Relaxed structures from a DFT study of W(CO)6 adsorbed on Ir(111), with a quarter layer of O in fcc hollows (2×2)

They can include metastable forms and reference structures, such as a clean host or a free molecule. Learned potentials proposed many of the starting structures, and made any amorphous part.

A slab (C6Ir64O10W), relaxed in r2SCAN+rVV10 with the first 32 atoms held:
81
Lattice="10.8437 0 0 -5.4218 9.3909 0 0 0 29" pbc="T T F"
Ir 0 1.565 5
Ir 2.711 1.565 5
Ir 5.422 1.565 5
Ir 8.133 1.565 5
Ir -1.355 3.913 5
Ir 1.355 3.913 5
Ir 4.066 3.913 5
Ir 6.777 3.913 5
Ir -2.711 6.261 5
Ir 0 6.261 5
Ir 2.711 6.261 5
Ir 5.422 6.261 5
Ir -4.066 8.608 5
Ir -1.355 8.608 5
Ir 1.355 8.608 5
Ir 4.066 8.608 5
Ir 1.355 0.783 7.213
Ir 4.066 0.783 7.213
Ir 6.777 0.783 7.213
Ir 9.488 0.783 7.213
Ir 0 3.13 7.213
Ir 2.711 3.13 7.213
Ir 5.422 3.13 7.213
Ir 8.133 3.13 7.213
Ir -1.355 5.478 7.213
Ir 1.355 5.478 7.213
Ir 4.066 5.478 7.213
Ir 6.777 5.478 7.213
Ir -2.711 7.826 7.213
Ir 0 7.826 7.213
Ir 2.711 7.826 7.213
Ir 5.422 7.826 7.213
Ir 0.003 0.002 9.377
Ir 5.434 0.001 9.382
Ir 1.36 2.348 9.421
Ir 6.784 2.345 9.4
Ir -1.355 2.357 9.395
Ir 4.074 2.351 9.412
Ir -0.012 4.692 9.378
Ir 2.709 4.689 9.381
Ir 5.413 4.685 9.399
Ir 8.134 4.69 9.377
Ir -4.06 7.048 9.373
Ir -1.327 7.032 9.414
Ir 1.367 7.05 9.398
Ir 4.059 7.033 9.411
Ir -2.701 9.388 9.382
Ir 2.705 9.389 9.39
Ir 0.015 1.559 11.631
Ir 5.487 1.592 11.613
Ir 8.101 1.579 11.614
Ir 1.34 3.859 11.568
Ir 6.774 3.875 11.605
Ir -2.687 6.323 11.609
Ir -0.036 6.278 11.569
Ir 2.769 6.285 11.608
Ir 5.395 6.299 11.622
Ir -1.366 8.544 11.612
Ir -4.059 8.617 11.551
Ir 4.088 8.561 11.625
Ir 2.641 1.596 11.723
Ir -1.362 3.927 11.754
Ir 4.09 3.918 11.776
Ir 1.358 8.593 11.77
O 4.11 0.734 12.831
O 6.79 5.511 12.847
O 9.483 0.766 12.884
O 1.456 5.392 12.972
C -1.59 4.132 13.568
C 1.354 8.58 13.608
C 4.415 3.847 13.797
W 2.294 3.524 13.932
O 5.354 3.887 14.495
O -1.795 4.325 14.679
O 1.352 8.556 14.753
C 3.03 1.935 14.896
C 0.738 2.79 14.978
O 3.418 1.06 15.523
C 2.545 4.796 15.474
O -0.043 2.256 15.624
O 2.711 5.557 16.308

A slab (C6Ir64O10W), relaxed in r2SCAN+rVV10 with the first 32 atoms held:
81
Lattice="10.8437 0 0 -5.4218 9.3909 0 0 0 29" pbc="T T F"
Ir 0 1.565 5
Ir 2.711 1.565 5
Ir 5.422 1.565 5
Ir 8.133 1.565 5
Ir -1.355 3.913 5
Ir 1.355 3.913 5
Ir 4.066 3.913 5
Ir 6.777 3.913 5
Ir -2.711 6.261 5
Ir 0 6.261 5
Ir 2.711 6.261 5
Ir 5.422 6.261 5
Ir -4.066 8.608 5
Ir -1.355 8.608 5
Ir 1.355 8.608 5
Ir 4.066 8.608 5
Ir 1.355 0.783 7.213
Ir 4.066 0.783 7.213
Ir 6.777 0.783 7.213
Ir 9.488 0.783 7.213
Ir 0 3.13 7.213
Ir 2.711 3.13 7.213
Ir 5.422 3.13 7.213
Ir 8.133 3.13 7.213
Ir -1.355 5.478 7.213
Ir 1.355 5.478 7.213
Ir 4.066 5.478 7.213
Ir 6.777 5.478 7.213
Ir -2.711 7.826 7.213
Ir 0 7.826 7.213
Ir 2.711 7.826 7.213
Ir 5.422 7.826 7.213
Ir 1.354 2.343 9.393
Ir 4.065 2.347 9.371
Ir -1.348 2.354 9.392
Ir 6.789 2.35 9.387
Ir -2.699 4.701 9.403
Ir -0.015 4.689 9.399
Ir 2.713 4.688 9.369
Ir 5.429 4.695 9.375
Ir -4.053 7.047 9.41
Ir -1.358 7.038 9.439
Ir 1.352 7.043 9.379
Ir 4.078 7.043 9.39
Ir -5.411 9.388 9.384
Ir -2.721 9.378 9.398
Ir 0.002 9.381 9.38
Ir 2.707 9.382 9.384
Ir 4.07 3.911 11.545
Ir 0.056 1.599 11.603
Ir 2.674 1.608 11.611
Ir 5.473 1.602 11.612
Ir 8.055 1.586 11.609
Ir 1.374 3.859 11.613
Ir 6.757 3.851 11.618
Ir 2.772 6.281 11.613
Ir 5.367 6.274 11.617
Ir 4.043 8.523 11.616
Ir 1.368 8.613 11.569
Ir -2.636 6.304 11.746
Ir 0.002 6.271 11.66
Ir -1.343 8.602 11.656
Ir -1.356 3.89 11.77
Ir -4.086 8.62 11.774
O 9.467 0.768 12.813
O 4.079 0.883 12.864
O 1.449 5.437 12.866
O 6.72 5.439 12.86
C -1.482 3.619 13.583
C -4.384 8.661 13.586
W -1.074 7.212 13.961
C 0.616 8.183 14.549
O -1.595 3.377 14.699
O -4.649 8.692 14.702
O 1.53 8.707 14.998
C -0.07 5.925 15.115
C -2.518 6.381 15.097
C -1.679 8.726 15.119
O 3.431 0.213 15.785
O 0.532 5.212 15.778
O -3.314 5.923 15.777

A slab (C6Ir64O10W), relaxed in r2SCAN+rVV10 with the first 32 atoms held:
81
Lattice="10.8437 0 0 -5.4218 9.3909 0 0 0 29" pbc="T T F"
Ir 0 1.565 5
Ir 2.711 1.565 5
Ir 5.422 1.565 5
Ir 8.133 1.565 5
Ir -1.355 3.913 5
Ir 1.355 3.913 5
Ir 4.066 3.913 5
Ir 6.777 3.913 5
Ir -2.711 6.261 5
Ir 0 6.261 5
Ir 2.711 6.261 5
Ir 5.422 6.261 5
Ir -4.066 8.608 5
Ir -1.355 8.608 5
Ir 1.355 8.608 5
Ir 4.066 8.608 5
Ir 1.355 0.783 7.213
Ir 4.066 0.783 7.213
Ir 6.777 0.783 7.213
Ir 9.488 0.783 7.213
Ir 0 3.13 7.213
Ir 2.711 3.13 7.213
Ir 5.422 3.13 7.213
Ir 8.133 3.13 7.213
Ir -1.355 5.478 7.213
Ir 1.355 5.478 7.213
Ir 4.066 5.478 7.213
Ir 6.777 5.478 7.213
Ir -2.711 7.826 7.213
Ir 0 7.826 7.213
Ir 2.711 7.826 7.213
Ir 5.422 7.826 7.213
Ir 1.36 2.345 9.401
Ir 6.781 2.345 9.4
Ir -1.351 2.35 9.386
Ir 4.071 2.35 9.383
Ir -2.703 4.69 9.378
Ir 0.001 4.69 9.382
Ir 2.719 4.691 9.379
Ir 5.422 4.691 9.383
Ir -4.064 7.045 9.382
Ir -1.351 7.041 9.394
Ir 1.361 7.045 9.382
Ir 4.071 7.041 9.4
Ir -5.413 9.386 9.381
Ir -2.711 9.388 9.382
Ir 0.009 9.387 9.379
Ir 2.711 9.386 9.386
Ir 0.062 1.6 11.635
Ir 2.654 1.6 11.636
Ir 5.477 1.599 11.633
Ir 8.069 1.602 11.636
Ir 1.359 3.848 11.632
Ir 6.776 3.848 11.633
Ir -1.354 3.914 11.566
Ir 4.068 3.912 11.561
Ir -2.653 6.294 11.618
Ir -0.06 6.295 11.619
Ir 2.769 6.29 11.632
Ir 5.363 6.293 11.636
Ir -1.356 8.541 11.618
Ir 4.067 8.538 11.634
Ir -4.064 8.607 11.564
Ir 1.355 8.607 11.566
O 4.067 0.772 12.841
O 9.487 0.783 12.829
O 1.347 5.483 12.841
O 6.787 5.483 12.841
O -1.33 4.276 14.402
O 1.056 8.422 14.389
O -3.699 8.392 14.473
C -1.311 5.292 14.935
C 0.187 7.899 14.927
C -2.809 7.884 14.985
W -1.283 7.014 16.044
C 0.196 6.171 17.186
C -2.695 6.164 17.266
C -1.261 8.669 17.255
O 1.016 5.704 17.828
O 4.172 0.192 17.939
O 7.37 5.695 17.956

A slab (C6Ir64O10W), relaxed in r2SCAN+rVV10 with the first 32 atoms held:
81
Lattice="10.8437 0 0 -5.4218 9.3909 0 0 0 29" pbc="T T F"
Ir 0 1.565 5
Ir 2.711 1.565 5
Ir 5.422 1.565 5
Ir 8.133 1.565 5
Ir -1.355 3.913 5
Ir 1.355 3.913 5
Ir 4.066 3.913 5
Ir 6.777 3.913 5
Ir -2.711 6.261 5
Ir 0 6.261 5
Ir 2.711 6.261 5
Ir 5.422 6.261 5
Ir -4.066 8.608 5
Ir -1.355 8.608 5
Ir 1.355 8.608 5
Ir 4.066 8.608 5
Ir 1.355 0.783 7.213
Ir 4.066 0.783 7.213
Ir 6.777 0.783 7.213
Ir 9.488 0.783 7.213
Ir 0 3.13 7.213
Ir 2.711 3.13 7.213
Ir 5.422 3.13 7.213
Ir 8.133 3.13 7.213
Ir -1.355 5.478 7.213
Ir 1.355 5.478 7.213
Ir 4.066 5.478 7.213
Ir 6.777 5.478 7.213
Ir -2.711 7.826 7.213
Ir 0 7.826 7.213
Ir 2.711 7.826 7.213
Ir 5.422 7.826 7.213
Ir 2.719 0 9.39
Ir 5.421 -0.001 9.405
Ir 4.075 2.347 9.375
Ir 6.784 2.337 9.392
Ir -1.35 2.357 9.392
Ir 1.362 2.357 9.42
Ir -2.708 4.695 9.409
Ir -0.008 4.696 9.389
Ir 2.702 4.695 9.397
Ir 5.424 4.689 9.367
Ir -4.056 7.034 9.382
Ir -1.355 7.045 9.45
Ir 4.076 7.049 9.392
Ir 1.348 7.065 9.413
Ir -5.394 9.379 9.389
Ir 2.705 9.379 9.384
Ir 4.045 3.93 11.546
Ir 2.758 6.262 11.541
Ir 0.066 1.552 11.587
Ir 2.683 1.595 11.62
Ir 5.473 1.616 11.623
Ir 8.089 1.595 11.604
Ir 6.754 3.848 11.617
Ir -1.354 3.881 11.561
Ir 1.386 3.902 11.601
Ir 0.05 6.231 11.573
Ir 5.379 6.268 11.617
Ir -4.086 8.615 11.575
Ir 4.104 8.565 11.606
Ir -2.644 6.289 11.77
Ir -1.312 8.545 11.773
Ir 1.41 8.587 11.828
O 9.512 0.81 12.848
O 4.084 0.902 12.883
O 6.696 5.395 12.878
C -2.623 7.714 13.354
O -1.156 3.841 13.616
C 1.693 8.923 13.611
O 1.054 4.191 13.704
C -0.142 4.645 13.7
O -3.649 8.335 13.678
W -0.835 6.808 13.991
O 1.951 9.201 14.696
C -0.941 8.45 15.186
C -2.063 5.872 15.25
C 0.728 6.566 15.285
O -2.812 5.342 15.929
O -0.995 9.369 15.857
O 1.571 6.418 16.038

A slab (C6Ir64O10W), relaxed in rev-vdW-DF2 with the first 32 atoms held:
81
Lattice="10.9141 0 0 -5.4571 9.4519 0 0 0 29.1885" pbc="T T F"
Ir 0 1.575 5.033
Ir 2.729 1.575 5.033
Ir 5.457 1.575 5.033
Ir 8.186 1.575 5.033
Ir -1.364 3.938 5.033
Ir 1.364 3.938 5.033
Ir 4.092 3.938 5.033
Ir 6.821 3.938 5.033
Ir -2.729 6.302 5.033
Ir 0 6.302 5.033
Ir 2.729 6.302 5.033
Ir 5.457 6.302 5.033
Ir -4.092 8.664 5.033
Ir -1.364 8.664 5.033
Ir 1.364 8.664 5.033
Ir 4.092 8.664 5.033
Ir 1.364 0.788 7.26
Ir 4.092 0.788 7.26
Ir 6.821 0.788 7.26
Ir 9.55 0.788 7.26
Ir 0 3.15 7.26
Ir 2.729 3.15 7.26
Ir 5.457 3.15 7.26
Ir 8.186 3.15 7.26
Ir -1.364 5.514 7.26
Ir 1.364 5.514 7.26
Ir 4.092 5.514 7.26
Ir 6.821 5.514 7.26
Ir -2.729 7.877 7.26
Ir 0 7.877 7.26
Ir 2.729 7.877 7.26
Ir 5.457 7.877 7.26
Ir -1.361 2.364 9.447
Ir 4.096 2.365 9.445
Ir -2.722 4.721 9.44
Ir 0.001 4.721 9.444
Ir 2.735 4.722 9.441
Ir 5.457 4.722 9.445
Ir -4.09 7.09 9.444
Ir 1.369 7.09 9.444
Ir -5.45 9.448 9.442
Ir -2.728 9.449 9.444
Ir 0.007 9.449 9.44
Ir 2.729 9.448 9.446
Ir 1.368 2.361 9.467
Ir 6.824 2.361 9.467
Ir -1.361 7.087 9.462
Ir 4.096 7.087 9.467
Ir -1.363 3.938 11.637
Ir 4.094 3.938 11.636
Ir -4.091 8.663 11.636
Ir 1.365 8.663 11.637
Ir 0.056 1.607 11.707
Ir 2.674 1.608 11.71
Ir 5.509 1.606 11.706
Ir 8.127 1.609 11.71
Ir 1.366 3.878 11.706
Ir 6.82 3.878 11.706
Ir -2.675 6.333 11.695
Ir -0.056 6.334 11.697
Ir 2.781 6.33 11.706
Ir 5.402 6.332 11.709
Ir -1.364 8.602 11.695
Ir 4.093 8.6 11.707
O 4.093 0.779 12.932
O 9.549 0.788 12.924
O 1.357 5.518 12.932
O 6.829 5.517 12.932
O -1.333 4.316 14.654
O -3.683 8.419 14.729
O 1.037 8.428 14.679
C -1.321 5.319 15.225
C 0.174 7.91 15.243
C -2.808 7.907 15.278
W -1.302 7.026 16.367
C 0.168 6.166 17.52
C -2.734 6.168 17.568
C -1.283 8.677 17.594
O 0.987 5.686 18.169
O 7.384 5.688 18.246
O 4.186 0.141 18.289

A slab (C6Ir64O10W), relaxed in vdW-DF2 with the first 32 atoms held:
81
Lattice="11.2731 0 0 -5.6365 9.7628 0 0 0 30.1484" pbc="T T F"
Ir 0 1.627 5.198
Ir 2.818 1.627 5.198
Ir 5.637 1.627 5.198
Ir 8.455 1.627 5.198
Ir -1.409 4.068 5.198
Ir 1.409 4.068 5.198
Ir 4.227 4.068 5.198
Ir 7.045 4.068 5.198
Ir -2.818 6.509 5.198
Ir 0 6.509 5.198
Ir 2.818 6.509 5.198
Ir 5.637 6.509 5.198
Ir -4.227 8.949 5.198
Ir -1.409 8.949 5.198
Ir 1.409 8.949 5.198
Ir 4.227 8.949 5.198
Ir 1.409 0.814 7.499
Ir 4.227 0.814 7.499
Ir 7.045 0.814 7.499
Ir 9.864 0.814 7.499
Ir 0 3.254 7.499
Ir 2.818 3.254 7.499
Ir 5.637 3.254 7.499
Ir 8.455 3.254 7.499
Ir -1.409 5.695 7.499
Ir 1.409 5.695 7.499
Ir 4.227 5.695 7.499
Ir 7.045 5.695 7.499
Ir -2.818 8.136 7.499
Ir 0 8.136 7.499
Ir 2.818 8.136 7.499
Ir 5.637 8.136 7.499
Ir -1.407 2.442 9.748
Ir 4.23 2.442 9.746
Ir -2.811 4.876 9.739
Ir 0.001 4.878 9.745
Ir 2.826 4.877 9.741
Ir 5.637 4.879 9.746
Ir -4.226 7.323 9.745
Ir 1.412 7.323 9.745
Ir -5.629 9.758 9.742
Ir -2.818 9.762 9.745
Ir 0.008 9.759 9.739
Ir 2.819 9.761 9.747
Ir 1.41 2.441 9.772
Ir 7.046 2.441 9.772
Ir -1.409 7.322 9.764
Ir 4.228 7.322 9.772
Ir -1.407 4.067 12.005
Ir 4.23 4.067 12.007
Ir -4.225 8.948 12.005
Ir 1.412 8.948 12.004
Ir 0.098 1.685 12.114
Ir 2.721 1.686 12.116
Ir 5.726 1.682 12.114
Ir 8.348 1.689 12.116
Ir 1.411 3.964 12.114
Ir 7.044 3.964 12.114
Ir -2.726 6.562 12.1
Ir -0.1 6.567 12.1
Ir 2.91 6.559 12.114
Ir 5.537 6.564 12.116
Ir -1.409 8.843 12.099
Ir 4.227 8.836 12.114
O 9.861 0.815 13.234
O 4.226 0.805 13.254
O 1.399 5.702 13.255
O 7.052 5.702 13.254
O 1.04 8.723 15.214
O -1.339 4.621 15.267
O -3.704 8.713 15.266
C 0.188 8.232 15.818
C -1.327 5.615 15.853
C -2.837 8.228 15.852
W -1.309 7.368 17.003
C -2.772 6.524 18.249
C 0.19 6.524 18.205
C -1.294 9.091 18.202
O 4.35 0.271 18.863
O 1.01 6.062 18.869
O 7.702 6.062 18.938

A slab (C6Ir64O10W), relaxed in rev-vdW-DF2 with the first 32 atoms held:
81
Lattice="10.9141 0 0 -5.4571 9.4519 0 0 0 29.1885" pbc="T T F"
Ir 0 1.575 5.033
Ir 2.729 1.575 5.033
Ir 5.457 1.575 5.033
Ir 8.186 1.575 5.033
Ir -1.364 3.938 5.033
Ir 1.364 3.938 5.033
Ir 4.092 3.938 5.033
Ir 6.821 3.938 5.033
Ir -2.729 6.302 5.033
Ir 0 6.302 5.033
Ir 2.729 6.302 5.033
Ir 5.457 6.302 5.033
Ir -4.092 8.664 5.033
Ir -1.364 8.664 5.033
Ir 1.364 8.664 5.033
Ir 4.092 8.664 5.033
Ir 1.364 0.788 7.26
Ir 4.092 0.788 7.26
Ir 6.821 0.788 7.26
Ir 9.55 0.788 7.26
Ir 0 3.15 7.26
Ir 2.729 3.15 7.26
Ir 5.457 3.15 7.26
Ir 8.186 3.15 7.26
Ir -1.364 5.514 7.26
Ir 1.364 5.514 7.26
Ir 4.092 5.514 7.26
Ir 6.821 5.514 7.26
Ir -2.729 7.877 7.26
Ir 0 7.877 7.26
Ir 2.729 7.877 7.26
Ir 5.457 7.877 7.26
Ir 0 0.003 9.439
Ir 5.469 0.001 9.444
Ir -0.013 4.723 9.439
Ir 2.727 4.719 9.442
Ir 8.186 4.722 9.438
Ir -4.089 7.094 9.434
Ir -2.72 9.45 9.442
Ir -1.365 2.373 9.458
Ir 1.368 2.363 9.485
Ir 4.098 2.368 9.475
Ir 6.828 2.361 9.466
Ir 5.447 4.716 9.461
Ir -1.339 7.08 9.478
Ir 1.375 7.096 9.46
Ir 4.086 7.079 9.478
Ir 2.721 9.45 9.453
Ir 1.353 3.888 11.642
Ir -0.035 6.318 11.634
Ir -4.087 8.675 11.625
Ir 0.016 1.57 11.702
Ir 5.518 1.601 11.686
Ir 8.155 1.589 11.687
Ir 6.819 3.904 11.675
Ir 2.782 6.321 11.68
Ir 5.436 6.339 11.694
Ir -2.709 6.365 11.68
Ir -1.378 8.607 11.682
Ir 4.113 8.619 11.697
Ir 2.666 1.604 11.796
Ir -1.369 3.954 11.821
Ir 1.366 8.647 11.84
Ir 4.118 3.944 11.854
O 4.139 0.737 12.925
O 6.836 5.547 12.936
O 9.546 0.772 12.97
O 1.491 5.406 13.079
C -1.589 4.162 13.649
C 1.359 8.634 13.69
C 4.446 3.89 13.895
W 2.329 3.534 14.017
O 5.393 3.944 14.595
O -1.784 4.352 14.771
O 1.356 8.611 14.844
C 3.091 1.956 15.002
C 0.762 2.768 15.044
O 3.5 1.094 15.648
C 2.532 4.795 15.583
O -0.023 2.217 15.685
O 2.666 5.549 16.44

A slab (C6Ir64O10W), relaxed in vdW-DF2 with the first 32 atoms held:
81
Lattice="11.2731 0 0 -5.6365 9.7628 0 0 0 30.1484" pbc="T T F"
Ir 0 1.627 5.198
Ir 2.818 1.627 5.198
Ir 5.637 1.627 5.198
Ir 8.455 1.627 5.198
Ir -1.409 4.068 5.198
Ir 1.409 4.068 5.198
Ir 4.227 4.068 5.198
Ir 7.045 4.068 5.198
Ir -2.818 6.509 5.198
Ir 0 6.509 5.198
Ir 2.818 6.509 5.198
Ir 5.637 6.509 5.198
Ir -4.227 8.949 5.198
Ir -1.409 8.949 5.198
Ir 1.409 8.949 5.198
Ir 4.227 8.949 5.198
Ir 1.409 0.814 7.499
Ir 4.227 0.814 7.499
Ir 7.045 0.814 7.499
Ir 9.864 0.814 7.499
Ir 0 3.254 7.499
Ir 2.818 3.254 7.499
Ir 5.637 3.254 7.499
Ir 8.455 3.254 7.499
Ir -1.409 5.695 7.499
Ir 1.409 5.695 7.499
Ir 4.227 5.695 7.499
Ir 7.045 5.695 7.499
Ir -2.818 8.136 7.499
Ir 0 8.136 7.499
Ir 2.818 8.136 7.499
Ir 5.637 8.136 7.499
Ir 0.002 0.003 9.734
Ir 2.828 0.002 9.745
Ir 5.649 0.001 9.745
Ir 2.812 4.877 9.746
Ir 8.455 4.875 9.737
Ir -4.224 7.326 9.736
Ir 1.411 2.448 9.795
Ir 4.233 2.447 9.78
Ir 7.049 2.437 9.761
Ir -1.412 2.454 9.759
Ir -0.015 4.879 9.752
Ir 5.625 4.871 9.765
Ir -1.38 7.311 9.778
Ir 1.417 7.333 9.766
Ir 4.211 7.314 9.773
Ir 2.806 9.761 9.756
Ir 1.381 3.971 12.043
Ir -0.062 6.541 12.04
Ir -4.214 8.959 11.992
Ir 0.029 1.633 12.091
Ir 5.73 1.677 12.083
Ir 8.388 1.66 12.088
Ir 7.04 3.977 12.069
Ir -2.75 6.595 12.081
Ir 2.906 6.556 12.084
Ir 5.559 6.581 12.089
Ir -1.41 8.843 12.086
Ir 4.247 8.868 12.102
Ir 2.694 1.678 12.195
Ir -1.424 4.088 12.258
Ir 4.247 4.082 12.261
Ir 1.41 8.932 12.284
O 4.251 0.771 13.234
O 7.053 5.731 13.226
O 9.856 0.796 13.312
O 1.524 5.602 13.41
C -1.663 4.279 14.11
C 1.397 8.921 14.158
C 4.55 4.131 14.377
W 2.412 3.702 14.498
O 5.509 4.244 15.053
O -1.872 4.459 15.232
O 1.392 8.896 15.314
C 3.222 2.101 15.476
C 0.784 2.923 15.507
O 3.671 1.221 16.072
O -0.017 2.373 16.129
C 2.52 5.052 16.055
O 2.586 5.859 16.872
